Relaxed surfaces of CoIn2 (Fddd)

Miller indices refer to the conventional cell with roughly a = 5.2 Å, b = 9.3 Å, c = 17.8 Å. A slab's termination, or an adsorbate's site, needn't be the most stable one. Unless it was free, the lattice is the bulk crystal's, which may come from another functional.

A (011) slab with O added as an adsorbate (8 Co, 16 In and 1 O atoms, net moment 0.4 μB), relaxed in RPBE with the first 12 atoms held:
25
Lattice="5.3918 0 0 0 10.2479 0 0 0 21.2688" pbc="T T F"
In 1.969 4.966 5.79
In 0.727 10.092 5.789
In 3.578 2.106 6.297
In 4.514 7.231 6.296
Co 4.715 4.589 6.504
Co 3.373 9.713 6.503
In 0.767 2.858 8.019
In 1.932 7.981 8.019
Co 2.137 0.517 8.197
Co 0.56 5.642 8.197
In 3.262 5.07 8.718
In 4.828 10.196 8.715
In 3.251 2.201 10.064
In 4.821 7.376 10.138
Co 0.554 1.667 10.588
Co 2.103 6.787 10.553
In 0.767 4.456 10.731
In 1.868 9.539 10.772
Co 4.718 2.775 12.266
Co 3.258 7.833 12.296
In 3.558 5.182 12.376
In 4.604 0.275 12.624
In 1.973 2.421 13.001
In 0.793 7.109 13.478
O 4.46 8.629 13.51

A (011) slab with CO added as an adsorbate (1 C, 8 Co, 16 In and 1 O atoms, net moment 2.2 μB), relaxed in RPBE with the first 12 atoms held:
26
Lattice="5.3918 0 0 0 10.2479 0 0 0 21.2688" pbc="T T F"
In 1.969 4.966 5.79
In 0.727 10.092 5.789
In 3.578 2.106 6.297
In 4.514 7.231 6.296
Co 4.715 4.589 6.504
Co 3.373 9.713 6.503
In 0.767 2.858 8.019
In 1.932 7.981 8.019
Co 2.137 0.517 8.197
Co 0.56 5.642 8.197
In 3.262 5.07 8.718
In 4.828 10.196 8.715
In 3.27 2.208 10.044
In 4.687 7.406 10.103
Co 2.045 6.741 10.417
Co 0.592 1.645 10.566
In 0.754 4.448 10.756
In 1.986 9.494 10.761
Co 4.726 2.721 12.247
In 4.535 0.093 12.423
In 3.526 5.243 12.377
Co 3.432 7.902 12.659
In 0.777 7.377 12.78
In 1.997 2.362 12.967
C 3.284 8.156 14.379
O 3.223 8.313 15.538

A (011) slab (8 Co and 16 In atoms), relaxed in RPBE with the first 12 atoms held:
24
Lattice="5.3918 0 0 0 10.2479 0 0 0 21.2688" pbc="T T F"
In 1.969 4.966 5.79
In 0.727 10.092 5.789
In 3.578 2.106 6.297
In 4.514 7.231 6.296
Co 4.715 4.589 6.504
Co 3.373 9.713 6.503
In 0.767 2.858 8.019
In 1.932 7.981 8.019
Co 2.137 0.517 8.197
Co 0.56 5.642 8.197
In 3.262 5.07 8.718
In 4.828 10.196 8.715
In 3.264 2.228 10.062
In 4.822 7.357 10.06
Co 0.563 1.665 10.575
Co 2.132 6.786 10.573
In 0.767 4.448 10.756
In 1.923 9.571 10.756
Co 4.723 2.714 12.274
Co 3.363 7.837 12.271
In 4.503 0.075 12.478
In 3.579 5.2 12.481
In 1.974 2.341 12.986
In 0.721 7.466 12.984
